Relaxed structures from a DFT study of these cases:
- Si vacancy in TiSi2 (Cmcm)
- interstitial Si in TiSi2 (Cmcm)
- Ti vacancy in TiSi2 (Cmcm)
- Si on Ti's site in TiSi2 (Cmcm)
- interstitial Ti in TiSi2 (Cmcm)
- Ti on Si's site in TiSi2 (Cmcm)

They can include metastable forms and reference structures, such as a clean host or a free molecule. Learned potentials proposed many of the starting structures, and made any amorphous part.

A periodic cell (Si144Ti73), relaxed in r2SCAN:
217
Lattice="-10.5825 0 -10.6963 10.5825 0 -10.6963 10.5825 -13.5139 0" pbc="T T T"
Ti 7.053 -12.112 -18.719
Ti 10.553 -12.053 -18.719
Si 5.289 -10.129 -18.719
Si 8.81 -10.111 -18.719
Si 7.067 -7.557 -18.719
Si 3.531 -7.549 -18.719
Ti 5.363 -5.419 -18.719
Ti 1.764 -5.316 -18.719
Si 3.868 -3.47 -18.719
Ti 1.764 -2.639 -18.719
Si -1.771 -0.79 -18.719
Si 1.764 -0.361 -18.719
Si 8.81 -12.729 -16.935
Si 12.346 -12.549 -16.858
Si 7.055 -10.137 -16.934
Si 10.579 -10.115 -16.926
Ti 5.294 -8.155 -16.935
Ti 8.82 -8.146 -16.934
Si 3.534 -5.975 -16.926
Si 7.077 -5.984 -16.927
Si 5.359 -3.4 -16.88
Ti -0.016 -1.41 -16.922
Ti 3.544 -1.41 -16.922
Si 1.764 -3.529 -16.633
Ti 3.528 -12.115 -15.155
Ti 7.055 -12.116 -15.152
Si 1.764 -10.126 -15.156
Si 5.294 -10.129 -15.155
Si 8.815 -10.124 -15.151
Si 7.058 -7.56 -15.151
Si 10.581 -7.556 -15.158
Ti 8.82 -5.368 -15.154
Si -5.294 -0.786 -15.156
Si -1.76 -0.786 -15.155
Si 1.764 -0.76 -15.163
Si 5.288 -0.786 -15.155
Ti 10.568 -12.095 -15.129
Ti 14.125 -12.095 -15.129
Si 12.346 -10.111 -15.14
Si -0.007 -7.556 -15.148
Si 3.535 -7.556 -15.148
Ti -1.784 -5.38 -15.135
Ti 1.764 -5.423 -15.069
Ti 5.312 -5.38 -15.135
Si -0.047 -3.389 -15.093
Si 3.574 -3.389 -15.093
Si 7.079 -3.376 -15.137
Si 5.297 -12.726 -13.376
Si 8.813 -12.726 -13.365
Si 12.346 -12.722 -13.36
Si 15.879 -12.726 -13.365
Si 3.531 -10.134 -13.378
Si 7.055 -10.142 -13.37
Si 10.579 -10.134 -13.363
Si 14.113 -10.134 -13.363
Ti 5.294 -8.154 -13.37
Ti 8.816 -8.154 -13.371
Ti 1.764 -8.148 -13.368
Ti 12.346 -8.148 -13.373
Si -0.015 -5.983 -13.353
Si 3.543 -5.983 -13.353
Si 7.055 -5.982 -13.37
Si 10.567 -5.983 -13.388
Si -1.775 -3.385 -13.352
Si 5.302 -3.385 -13.352
Si 8.808 -3.385 -13.389
Ti -3.528 -1.395 -13.37
Ti -0.003 -1.392 -13.356
Ti 3.53 -1.392 -13.356
Ti 7.055 -1.395 -13.37
Si 1.764 -3.385 -13.337
Ti 12.346 -5.423 -11.671
Ti -0.015 -12.095 -11.611
Ti 3.542 -12.095 -11.611
Ti 7.055 -12.116 -11.589
Ti 10.582 -12.115 -11.586
Ti 14.111 -12.115 -11.586
Ti 17.638 -12.116 -11.589
Si -1.768 -10.124 -11.59
Si 1.764 -10.111 -11.601
Si 5.295 -10.124 -11.59
Si 8.816 -10.129 -11.586
Si 12.346 -10.126 -11.585
Si 15.876 -10.129 -11.586
Si -3.524 -7.56 -11.59
Si -0.002 -7.556 -11.583
Si 3.529 -7.556 -11.583
Si 7.052 -7.56 -11.59
Si 10.575 -7.556 -11.593
Si 14.117 -7.556 -11.593
Ti -5.271 -5.38 -11.606
Ti -1.763 -5.368 -11.587
Ti 1.764 -5.369 -11.576
Ti 5.29 -5.368 -11.587
Ti 8.798 -5.38 -11.606
Si -3.503 -3.376 -11.603
Si 0.002 -3.376 -11.578
Si 3.525 -3.376 -11.578
Si 7.031 -3.376 -11.603
Si 10.536 -3.389 -11.648
Si -8.819 -0.76 -11.578
Si -5.295 -0.786 -11.586
Si -1.761 -0.786 -11.584
Si 1.764 -0.788 -11.581
Si 5.289 -0.786 -11.584
Si 8.822 -0.786 -11.586
Si 12.346 -3.529 -10.108
Si 1.764 -12.549 -9.883
Si -5.224 -3.4 -9.861
Si 8.751 -3.4 -9.861
Si 5.301 -12.729 -9.805
Si 8.821 -12.724 -9.804
Si 12.346 -12.721 -9.804
Si 15.871 -12.724 -9.804
Si 19.392 -12.729 -9.805
Si -0.004 -10.115 -9.815
Si 3.531 -10.115 -9.815
Si 7.055 -10.137 -9.806
Si 10.583 -10.138 -9.803
Si 14.11 -10.138 -9.803
Si 17.637 -10.137 -9.806
Ti 8.816 -8.155 -9.806
Ti 12.346 -8.153 -9.807
Ti 15.876 -8.155 -9.806
Ti -1.762 -8.146 -9.806
Ti 1.764 -8.142 -9.807
Ti 5.29 -8.146 -9.806
Si -3.505 -5.984 -9.814
Si 0.003 -5.969 -9.805
Si 3.524 -5.969 -9.805
Si 7.033 -5.984 -9.814
Si 10.576 -5.975 -9.815
Si 14.117 -5.975 -9.815
Si -1.749 -3.387 -9.805
Si 1.764 -3.383 -9.8
Si 5.277 -3.387 -9.805
Ti -7.039 -1.41 -9.819
Ti -3.511 -1.396 -9.811
Ti 0.002 -1.394 -9.803
Ti 3.525 -1.394 -9.803
Ti 7.038 -1.396 -9.811
Ti 10.566 -1.41 -9.819
Ti 3.557 -12.053 -8.022
Ti 7.057 -12.112 -8.022
Ti 10.584 -12.117 -8.022
Ti 14.109 -12.117 -8.022
Si 1.764 -10.09 -8.022
Si 5.3 -10.111 -8.022
Si 8.821 -10.129 -8.022
Si 12.346 -10.127 -8.022
Si 7.043 -7.557 -8.022
Si 0.002 -7.54 -8.022
Si 3.525 -7.54 -8.022
Si 10.579 -7.549 -8.022
Ti -1.748 -5.368 -8.022
Ti 1.764 -5.365 -8.022
Ti 5.276 -5.368 -8.022
Ti 8.747 -5.419 -8.022
Si 10.242 -3.47 -8.022
Si -3.484 -3.379 -8.022
Si 0.008 -3.374 -8.022
Si 3.52 -3.374 -8.022
Si 7.012 -3.379 -8.022
Si -5.284 -0.79 -8.022
Si -1.759 -0.786 -8.022
Si 1.764 -0.783 -8.022
Si 5.287 -0.786 -8.022
Si 5.301 -12.729 -6.239
Si 8.821 -12.724 -6.24
Si 12.346 -12.721 -6.241
Si 15.871 -12.724 -6.24
Si 3.531 -10.115 -6.23
Si 7.055 -10.137 -6.238
Si 10.583 -10.138 -6.241
Si 14.11 -10.138 -6.241
Ti 8.816 -8.155 -6.238
Ti 12.346 -8.153 -6.238
Ti 1.764 -8.142 -6.237
Ti 5.29 -8.146 -6.238
Si 0.003 -5.969 -6.239
Si 3.524 -5.969 -6.239
Si 7.033 -5.984 -6.231
Si 10.576 -5.975 -6.23
Si -1.749 -3.387 -6.24
Si 1.764 -3.383 -6.244
Si 5.277 -3.387 -6.24
Si 8.751 -3.4 -6.184
Ti -3.511 -1.396 -6.233
Ti 0.002 -1.394 -6.242
Ti 3.525 -1.394 -6.242
Ti 7.038 -1.396 -6.233
Ti 7.055 -12.116 -4.456
Ti 10.582 -12.115 -4.459
Si 5.295 -10.124 -4.455
Si 8.816 -10.129 -4.458
Si 3.529 -7.556 -4.461
Si 7.052 -7.56 -4.454
Ti 1.764 -5.369 -4.469
Ti 5.29 -5.368 -4.457
Si 0.002 -3.376 -4.466
Si 3.525 -3.376 -4.466
Si -1.761 -0.786 -4.46
Si 1.764 -0.788 -4.463
Si 7.031 -3.376 -4.441
Si 8.813 -12.726 -2.68
Si 12.346 -12.722 -2.685
Si 7.055 -10.142 -2.674
Si 10.579 -10.134 -2.681
Ti 5.294 -8.154 -2.675
Ti 8.816 -8.154 -2.673
Si 3.543 -5.983 -2.692
Si 7.055 -5.982 -2.674
Si 1.764 -3.385 -2.708
Si 5.302 -3.385 -2.693
Ti -0.003 -1.392 -2.688
Ti 3.53 -1.392 -2.688
Si 3.574 -3.389 -0.951

A periodic cell (Si144Ti73), relaxed in r2SCAN:
217
Lattice="-10.5825 0 -10.6963 10.5825 0 -10.6963 10.5825 -13.5139 0" pbc="T T T"
Ti 3.528 -5.23 -20.559
Si 3.528 -6.971 -18.863
Ti 7.089 -12.154 -18.719
Ti 10.59 -12.124 -18.723
Si 5.547 -10.224 -18.723
Si 8.841 -10.133 -18.722
Si 7.069 -7.519 -18.706
Si 3.528 -3.375 -18.658
Si -0.021 -3.347 -18.701
Si -1.756 -0.789 -18.722
Si 1.766 -0.791 -18.717
Ti 1.658 -5.319 -18.591
Ti 5.397 -5.319 -18.591
Ti 5.259 -8.169 -16.968
Si 8.833 -12.728 -16.932
Si 12.349 -12.721 -16.937
Si 7.096 -10.146 -16.893
Si 10.592 -10.144 -16.939
Ti 8.827 -8.164 -16.935
Si 7.089 -5.966 -16.895
Si 1.749 -3.347 -16.907
Si 5.306 -3.347 -16.907
Ti -0.004 -1.375 -16.928
Ti 3.528 -1.384 -16.929
Si 3.528 -5.889 -16.831
Si 3.528 -10.235 -16.694
Ti 7.063 -12.121 -15.15
Ti 10.585 -12.118 -15.153
Ti 14.11 -12.113 -15.156
Si 12.348 -10.124 -15.157
Si 0.006 -7.561 -15.151
Si 7.049 -7.561 -15.151
Si 10.584 -7.557 -15.162
Ti -1.762 -5.356 -15.153
Ti 8.817 -5.356 -15.153
Si -3.52 -3.365 -15.168
Si -5.286 -0.797 -15.158
Si -1.762 -0.79 -15.153
Si 1.764 -0.782 -15.151
Si 5.291 -0.782 -15.151
Ti 3.528 -12.154 -15.121
Si 5.333 -10.133 -15.116
Si 8.837 -10.134 -15.143
Si 3.528 -7.542 -15.137
Ti 1.746 -5.348 -15.12
Ti 5.309 -5.348 -15.12
Si -0.007 -3.36 -15.142
Si 3.528 -3.363 -15.135
Si 7.062 -3.36 -15.142
Si 5.3 -12.734 -13.366
Si 8.819 -12.724 -13.372
Si 12.34 -12.722 -13.376
Si 15.88 -12.722 -13.376
Si 3.528 -10.143 -13.351
Si 7.063 -10.143 -13.355
Si 10.575 -10.133 -13.387
Si 14.11 -10.127 -13.383
Ti 1.764 -8.155 -13.361
Ti 5.291 -8.155 -13.361
Ti 8.814 -8.159 -13.373
Ti 12.356 -8.138 -13.376
Si -0.008 -5.975 -13.363
Si 3.528 -5.964 -13.355
Si 7.063 -5.975 -13.363
Si 10.55 -5.974 -13.407
Si -1.757 -3.376 -13.376
Si 1.761 -3.371 -13.359
Si 5.294 -3.371 -13.359
Si 8.812 -3.376 -13.376
Ti -3.521 -1.381 -13.38
Ti -0.001 -1.386 -13.369
Ti 3.528 -1.384 -13.367
Ti 7.056 -1.386 -13.369
Ti -5.203 -5.359 -11.729
Ti 12.258 -5.359 -11.729
Ti 14.11 -12.15 -11.619
Ti 0.003 -12.125 -11.588
Ti 3.528 -12.129 -11.585
Ti 7.052 -12.125 -11.588
Ti 10.577 -12.115 -11.596
Ti 17.643 -12.115 -11.596
Si -1.745 -10.131 -11.6
Si 1.765 -10.136 -11.582
Si 5.29 -10.136 -11.582
Si 8.8 -10.131 -11.6
Si 12.306 -10.117 -11.629
Si 15.914 -10.117 -11.629
Si -3.536 -7.543 -11.599
Si 0 -7.545 -11.584
Si 3.528 -7.546 -11.582
Si 7.055 -7.545 -11.584
Si 10.591 -7.543 -11.599
Ti -1.767 -5.36 -11.585
Ti 1.759 -5.358 -11.585
Ti 5.296 -5.358 -11.585
Ti 8.822 -5.36 -11.585
Si -3.511 -3.361 -11.613
Si -0.002 -3.37 -11.587
Si 3.528 -3.371 -11.587
Si 7.057 -3.37 -11.587
Si 10.566 -3.361 -11.613
Si -8.819 -0.803 -11.592
Si -5.291 -0.803 -11.592
Si -1.765 -0.79 -11.59
Si 1.759 -0.791 -11.591
Si 5.296 -0.791 -11.591
Si 8.82 -0.79 -11.59
Si 14.11 -7.287 -11.487
Si 14.11 -10.211 -10.062
Si 10.542 -10.141 -9.851
Si 17.678 -10.141 -9.851
Si 1.769 -12.738 -9.808
Si 5.286 -12.738 -9.808
Si 8.809 -12.727 -9.813
Si 12.342 -12.732 -9.81
Si 15.878 -12.732 -9.81
Si 19.411 -12.727 -9.813
Si 0.008 -10.144 -9.807
Si 3.528 -10.145 -9.805
Si 7.047 -10.144 -9.807
Ti -1.761 -8.156 -9.809
Ti 1.765 -8.154 -9.806
Ti 5.29 -8.154 -9.806
Ti 8.816 -8.156 -9.809
Ti 12.368 -8.161 -9.77
Ti 15.852 -8.161 -9.77
Si -3.555 -5.977 -9.815
Si -0.004 -5.966 -9.806
Si 3.528 -5.964 -9.807
Si 7.059 -5.966 -9.806
Si 10.61 -5.977 -9.815
Si -5.219 -3.395 -9.814
Si -1.759 -3.378 -9.809
Si 1.763 -3.379 -9.806
Si 5.292 -3.379 -9.806
Si 8.814 -3.378 -9.809
Si 12.274 -3.395 -9.814
Ti -7.055 -1.433 -9.811
Ti -3.532 -1.397 -9.81
Ti -0.001 -1.39 -9.807
Ti 3.528 -1.387 -9.807
Ti 7.056 -1.39 -9.807
Ti 10.587 -1.397 -9.81
Ti 10.548 -12.154 -8.023
Ti 3.528 -12.127 -8.027
Ti 7.047 -12.124 -8.027
Ti 14.11 -12.047 -8.025
Si 12.09 -10.224 -8.027
Si 1.768 -10.134 -8.026
Si 5.287 -10.134 -8.026
Si 8.797 -10.133 -8.025
Si 14.11 -9.193 -8.021
Si 0 -7.545 -8.028
Si 3.528 -7.544 -8.031
Si 7.055 -7.545 -8.028
Si 10.569 -7.519 -8.009
Ti -1.769 -5.357 -8.029
Ti 1.76 -5.36 -8.027
Ti 5.295 -5.36 -8.027
Ti 8.824 -5.357 -8.029
Si 0 -3.371 -8.027
Si 3.528 -3.373 -8.028
Si 7.055 -3.371 -8.027
Si -3.507 -3.347 -8.005
Si -5.294 -0.791 -8.021
Si -1.772 -0.789 -8.026
Si 1.766 -0.792 -8.027
Si 5.289 -0.792 -8.027
Ti 1.765 -8.154 -6.251
Ti 5.29 -8.154 -6.251
Ti 12.378 -8.169 -6.272
Si 3.528 -5.97 -6.252
Si 1.763 -3.377 -6.251
Si 5.292 -3.377 -6.251
Ti 3.528 -1.385 -6.25
Si 5.289 -12.721 -6.241
Si 8.805 -12.728 -6.236
Si 12.343 -12.736 -6.24
Si 15.877 -12.736 -6.24
Si 3.528 -10.141 -6.247
Si 7.046 -10.144 -6.243
Si 10.541 -10.146 -6.196
Ti 8.81 -8.164 -6.238
Si -0.006 -5.971 -6.248
Si 7.061 -5.971 -6.248
Si 10.549 -5.966 -6.199
Si -1.758 -3.374 -6.236
Si 8.813 -3.374 -6.236
Ti -3.524 -1.375 -6.232
Ti -0.002 -1.388 -6.247
Ti 7.057 -1.388 -6.247
Ti 7.052 -12.118 -4.456
Ti 10.575 -12.121 -4.454
Si 5.29 -10.124 -4.461
Si 3.528 -7.564 -4.48
Si 7.053 -7.557 -4.465
Ti 1.757 -5.355 -4.484
Ti 5.298 -5.355 -4.484
Si -0.008 -3.365 -4.472
Si 3.528 -3.373 -4.477
Si -1.765 -0.79 -4.457
Si 1.759 -0.797 -4.461
Si 8.801 -10.134 -4.447
Si 12.305 -10.133 -4.42
Si 8.818 -12.724 -2.676
Si 12.338 -12.734 -2.67
Si 7.062 -10.133 -2.691
Si 10.574 -10.143 -2.659
Ti 8.824 -8.159 -2.676
Ti 5.282 -8.138 -2.679
Si 3.528 -5.981 -2.733
Si 7.087 -5.974 -2.71
Si 1.746 -3.363 -2.71
Si 5.309 -3.363 -2.71
Ti -0.007 -1.381 -2.683
Ti 3.528 -1.389 -2.683
Si 3.528 -3.381 -0.984

A periodic cell (Si145Ti72), relaxed in r2SCAN:
217
Lattice="-10.5825 0 -10.6963 10.5825 0 -10.6963 10.5825 -13.5139 0" pbc="T T T"
Ti 7.061 -12.118 -18.719
Ti 10.562 -12.062 -18.719
Si 8.811 -10.112 -18.719
Si 3.525 -7.559 -18.719
Si 7.063 -7.555 -18.719
Ti 5.332 -5.41 -18.719
Ti 1.764 -5.298 -18.719
Si 3.818 -3.48 -18.719
Si 1.764 -2.557 -18.719
Si -1.774 -0.772 -18.719
Si 1.764 -0.347 -18.719
Ti 0.034 -1.432 -16.974
Ti 3.493 -1.432 -16.974
Si 8.819 -12.723 -16.929
Si 12.346 -12.539 -16.857
Si 7.055 -10.139 -16.934
Si 10.578 -10.112 -16.926
Ti 5.293 -8.156 -16.936
Ti 8.819 -8.146 -16.934
Si 3.533 -5.986 -16.932
Si 7.07 -5.981 -16.929
Si 5.34 -3.398 -16.886
Si 1.764 -3.485 -16.657
Ti 3.53 -12.117 -15.155
Ti 7.059 -12.119 -15.153
Si 5.294 -10.132 -15.154
Si 8.815 -10.125 -15.15
Si -0.006 -7.561 -15.15
Si 3.534 -7.561 -15.15
Si 7.056 -7.556 -15.151
Si 10.58 -7.547 -15.155
Ti 8.82 -5.365 -15.152
Si -5.292 -0.789 -15.155
Si -1.753 -0.794 -15.159
Si 5.281 -0.794 -15.159
Si 1.764 -0.748 -15.166
Ti 10.567 -12.104 -15.134
Ti 14.125 -12.104 -15.134
Si 12.346 -10.114 -15.142
Ti -1.774 -5.368 -15.146
Ti 1.764 -5.408 -15.114
Ti 5.302 -5.368 -15.146
Si -0.046 -3.384 -15.107
Si 3.574 -3.384 -15.107
Si 7.075 -3.376 -15.14
Si 5.296 -12.732 -13.374
Si 8.814 -12.732 -13.367
Si 12.346 -12.721 -13.359
Si 15.879 -12.732 -13.367
Si 3.531 -10.134 -13.379
Si 7.055 -10.142 -13.37
Si 10.58 -10.134 -13.362
Si 14.113 -10.134 -13.362
Ti 5.293 -8.153 -13.37
Ti 8.817 -8.153 -13.371
Ti 1.764 -8.147 -13.371
Ti 12.346 -8.147 -13.37
Si -0.01 -5.977 -13.364
Si 3.538 -5.977 -13.364
Si 7.055 -5.976 -13.37
Si 10.572 -5.977 -13.377
Si -1.775 -3.383 -13.353
Si 1.764 -3.384 -13.351
Si 5.302 -3.383 -13.353
Si 8.808 -3.383 -13.388
Ti -3.528 -1.395 -13.37
Ti 0.002 -1.396 -13.368
Ti 3.526 -1.396 -13.368
Ti 7.055 -1.395 -13.37
Ti -0.015 -12.104 -11.607
Ti 3.543 -12.104 -11.607
Ti 7.051 -12.119 -11.588
Ti 10.58 -12.117 -11.585
Ti 14.113 -12.117 -11.585
Ti 17.642 -12.119 -11.588
Si 1.764 -10.114 -11.599
Si 5.295 -10.125 -11.59
Si 8.816 -10.132 -11.586
Si 12.346 -10.131 -11.586
Si 15.876 -10.132 -11.586
Si -3.526 -7.556 -11.59
Si 7.054 -7.556 -11.59
Si 10.576 -7.561 -11.591
Si 14.116 -7.561 -11.591
Si -0.002 -7.547 -11.586
Si 3.53 -7.547 -11.586
Ti -5.281 -5.368 -11.595
Ti -1.763 -5.365 -11.589
Ti 1.764 -5.363 -11.585
Ti 5.29 -5.365 -11.589
Ti 8.808 -5.368 -11.595
Ti 12.346 -5.408 -11.627
Si -3.508 -3.376 -11.601
Si 0.001 -3.375 -11.582
Si 3.526 -3.375 -11.582
Si 7.035 -3.376 -11.601
Si 10.536 -3.384 -11.634
Si -5.302 -0.794 -11.582
Si -1.763 -0.789 -11.585
Si 1.764 -0.791 -11.585
Si 5.291 -0.789 -11.585
Si 8.829 -0.794 -11.582
Si -8.819 -0.748 -11.575
Si 12.346 -3.485 -10.084
Si 1.764 -12.539 -9.883
Si -5.243 -3.398 -9.855
Si 8.77 -3.398 -9.855
Si 5.291 -12.723 -9.812
Si 8.816 -12.726 -9.804
Si 12.346 -12.725 -9.804
Si 15.876 -12.726 -9.804
Si 19.402 -12.723 -9.812
Si -0.005 -10.112 -9.815
Si 3.532 -10.112 -9.815
Si 7.055 -10.139 -9.807
Si 10.582 -10.141 -9.803
Si 14.111 -10.141 -9.803
Si 17.638 -10.139 -9.807
Ti 8.817 -8.156 -9.805
Ti 12.346 -8.151 -9.804
Ti 15.875 -8.156 -9.805
Ti -1.763 -8.146 -9.807
Ti 1.764 -8.142 -9.81
Ti 5.291 -8.146 -9.807
Si -3.513 -5.981 -9.812
Si 0.001 -5.962 -9.806
Si 3.526 -5.962 -9.806
Si 7.04 -5.981 -9.812
Si 10.577 -5.986 -9.808
Si 14.116 -5.986 -9.808
Si -1.756 -3.386 -9.805
Si 1.764 -3.383 -9.802
Si 5.283 -3.386 -9.805
Ti -7.089 -1.432 -9.767
Ti -3.525 -1.401 -9.807
Ti 0.001 -1.396 -9.803
Ti 3.527 -1.396 -9.803
Ti 7.052 -1.401 -9.807
Ti 10.617 -1.432 -9.767
Ti 3.548 -12.062 -8.022
Ti 7.049 -12.118 -8.022
Ti 10.581 -12.12 -8.022
Ti 14.112 -12.12 -8.022
Si 1.764 -10.083 -8.022
Si 5.299 -10.112 -8.022
Si 8.819 -10.133 -8.022
Si 12.346 -10.134 -8.022
Si 15.874 -10.133 -8.022
Si 7.047 -7.555 -8.022
Si 10.585 -7.559 -8.022
Si 0.001 -7.534 -8.022
Si 3.527 -7.534 -8.022
Ti -1.758 -5.364 -8.022
Ti 1.764 -5.362 -8.022
Ti 5.286 -5.364 -8.022
Ti 8.778 -5.41 -8.022
Si 10.292 -3.48 -8.022
Si -3.503 -3.377 -8.022
Si 0.004 -3.373 -8.022
Si 3.523 -3.373 -8.022
Si 7.031 -3.377 -8.022
Si -5.281 -0.772 -8.022
Si -1.764 -0.789 -8.022
Si 1.764 -0.787 -8.022
Si 5.292 -0.789 -8.022
Si 5.291 -12.723 -6.232
Si 8.816 -12.726 -6.241
Si 12.346 -12.725 -6.24
Si 15.876 -12.726 -6.241
Si 3.532 -10.112 -6.23
Si 7.055 -10.139 -6.238
Si 10.582 -10.141 -6.241
Si 14.111 -10.141 -6.241
Ti 8.817 -8.156 -6.24
Ti 12.346 -8.151 -6.24
Ti 1.764 -8.142 -6.235
Ti 5.291 -8.146 -6.237
Si 0.001 -5.962 -6.238
Si 3.526 -5.962 -6.238
Si 7.04 -5.981 -6.233
Si 10.577 -5.986 -6.236
Si -1.756 -3.386 -6.239
Si 1.764 -3.383 -6.242
Si 5.283 -3.386 -6.239
Si 8.77 -3.398 -6.189
Ti -3.525 -1.401 -6.237
Ti 0.001 -1.396 -6.241
Ti 3.527 -1.396 -6.241
Ti 7.052 -1.401 -6.237
Ti 7.051 -12.119 -4.457
Ti 10.58 -12.117 -4.459
Si 5.295 -10.125 -4.454
Si 8.816 -10.132 -4.458
Si 12.346 -10.131 -4.458
Si 7.054 -7.556 -4.455
Si 3.53 -7.547 -4.458
Ti 1.764 -5.363 -4.459
Ti 5.29 -5.365 -4.456
Si 0.001 -3.375 -4.463
Si 3.526 -3.375 -4.463
Si -1.763 -0.789 -4.459
Si 1.764 -0.791 -4.46
Si 7.035 -3.376 -4.443
Si 8.814 -12.732 -2.678
Si 12.346 -12.721 -2.686
Si 7.055 -10.142 -2.674
Si 10.58 -10.134 -2.683
Ti 5.293 -8.153 -2.674
Ti 8.817 -8.153 -2.674
Si 3.538 -5.977 -2.681
Si 7.055 -5.976 -2.674
Si 1.764 -3.384 -2.693
Si 5.302 -3.383 -2.691
Ti 0.002 -1.396 -2.677
Ti 3.526 -1.396 -2.677
Si 8.815 -10.125 -0.894
Si 3.574 -3.384 -0.937
